Relaxed structures from a DFT study of Hf on Si's site next to interstitial H in SiO2 (P3221)

They can include metastable forms, forms that only their symmetry keeps from distorting, and reference structures, such as a clean host or a free molecule. Many lattices were held, and may come from another functional. Learned potentials proposed many of the starting structures, and made any amorphous part.

A supercell with the defect (1 H, 1 Hf, 96 O and 47 Si atoms, charge -1), relaxed in r2SCAN:
145
Lattice="-12.2981 4.2602 0 -2.4596 -12.7805 0 7.3788 4.2602 10.8321" pbc="T T T"
Si -8.564 -6.264 0.008
Si -13.486 -6.249 0.015
Si -6.013 -1.978 0.001
Si -1.139 -1.978 0.019
Si -11.027 -1.95 0.085
O -2.139 -6.404 0.294
O -4.604 -10.292 0.621
O -7.011 2.506 0.62
O -11.945 2.563 0.561
O -12.029 -5.961 0.655
O -7.102 -6.023 0.652
O -9.545 -1.734 0.684
O -4.562 -1.735 0.667
O -4.628 -6.795 1.122
O -7.049 -2.467 1.137
O -4.583 1.723 1.144
O -9.473 1.822 1.132
O -2.163 -11.017 1.204
O -9.573 -6.772 1.162
O -2.094 -2.459 1.236
O -12.027 -2.443 1.253
Si -1.303 -6.617 1.666
Si -10.967 1.983 1.728
Si -3.636 -10.789 1.818
Si -11.024 -6.494 1.811
Si -6.072 -6.529 1.792
Si -8.505 -2.266 1.802
Si -3.571 -2.241 1.848
Si -6.038 1.974 1.796
O -11.496 0.576 2.243
O -1.707 -8.021 2.377
O -11.58 -7.876 2.429
O -8.975 -3.694 2.389
O -4.117 -3.634 2.439
O -6.582 0.599 2.442
O -6.589 -7.905 2.458
O -1.704 0.608 2.456
O -1.624 -5.38 2.605
O -5.971 -5.407 2.949
O 1.362 -1.185 2.936
O -3.615 -9.681 2.997
O -10.894 -5.393 2.98
O -8.433 -1.168 2.983
O -3.545 -1.137 3.033
O -5.972 3.09 2.965
Si -7.537 -8.519 3.615
Si -2.624 -8.55 3.595
Si -5.039 -4.263 3.602
Si -9.926 -4.242 3.587
Si -7.52 -0.007 3.62
Si -2.643 0.05 3.65
Si -10.031 4.236 3.586
Hf -0.291 -4.403 3.715
O -8.498 -7.383 4.231
O -10.798 -3.058 4.175
O -5.967 -3.103 4.229
O -8.434 1.16 4.244
O -3.606 1.218 4.217
O -3.516 -7.379 4.252
O 1.313 1.093 4.257
O -1.407 -2.985 4.441
H -0.287 -6.15 4.471
O -8.997 -4.879 4.75
O -9.064 3.646 4.739
O -1.703 -9.18 4.764
O -4.141 -4.89 4.789
O -6.595 -0.62 4.797
O -4.17 3.686 4.825
O -1.731 -0.438 4.894
O 1.212 -4.574 5.01
Si 1.252 -6.171 5.339
Si -8.531 -6.266 5.404
Si -3.6 -6.27 5.424
Si -6.055 -2.009 5.416
Si 1.264 2.218 5.417
Si -8.548 2.271 5.408
Si -3.655 2.284 5.434
Si -1.24 -1.841 5.542
O -9.512 -1.978 6.002
O 0.288 -1.692 6.048
O -7.068 -6.064 6.052
O -2.165 -5.994 6.101
O -4.594 -1.722 6.051
O -7.094 2.527 6.065
O -2.197 2.512 6.084
O 2.724 2.459 6.056
O -4.61 -6.796 6.576
O 0.364 -6.721 6.63
O -7.017 -2.579 6.578
O 2.751 -2.456 6.586
O -4.652 1.745 6.59
O 0.257 1.724 6.586
O -7.088 6.031 6.564
O -2.134 -2.246 6.83
Si -6.064 -6.539 7.225
Si -1.112 -6.524 7.22
Si -8.525 -2.398 7.158
Si 1.276 -2.251 7.201
Si -6.113 1.999 7.236
Si -1.194 1.991 7.241
Si 3.75 1.984 7.21
Si -3.668 -2.159 7.301
O -1.649 -7.929 7.822
O 3.255 0.584 7.838
O -8.979 -3.783 7.868
O -4.165 -3.581 7.867
O 0.733 -3.617 7.86
O -6.669 0.626 7.871
O -1.767 0.636 7.901
O -4.14 4.879 7.898
O 3.828 -5.532 8.322
O -5.98 -5.403 8.373
O -1.102 -5.425 8.415
O 1.332 -1.13 8.376
O -6.017 3.126 8.39
O -1.071 3.11 8.402
O 3.802 3.092 8.387
O -3.732 -1.053 8.481
Si 2.305 -8.549 9.012
Si -0.169 -4.263 9.031
Si -5.065 -4.249 9.029
Si -7.628 -0.077 8.973
Si 2.317 -0.024 9.006
Si -0.11 4.257 9.007
Si -2.697 0.034 9.083
Si -5.094 4.268 9.053
O 3.584 -3.272 9.536
O 1.39 -7.358 9.609
O -1.031 5.415 9.647
O -6.013 -3.144 9.719
O -1.11 -3.134 9.692
O 1.444 1.148 9.684
O -6.041 5.413 9.686
O -3.588 1.189 9.754
O -4.066 -4.855 10.144
O 3.257 -0.703 10.131
O 0.781 -4.874 10.193
O -6.693 -0.65 10.168
O -1.724 -0.629 10.192
O 5.641 3.642 10.234
O -4.163 3.674 10.229
O 0.847 3.655 10.165
Si 3.694 -2.149 10.696
Si 1.318 -6.268 10.8
Si -1.091 6.547 10.799
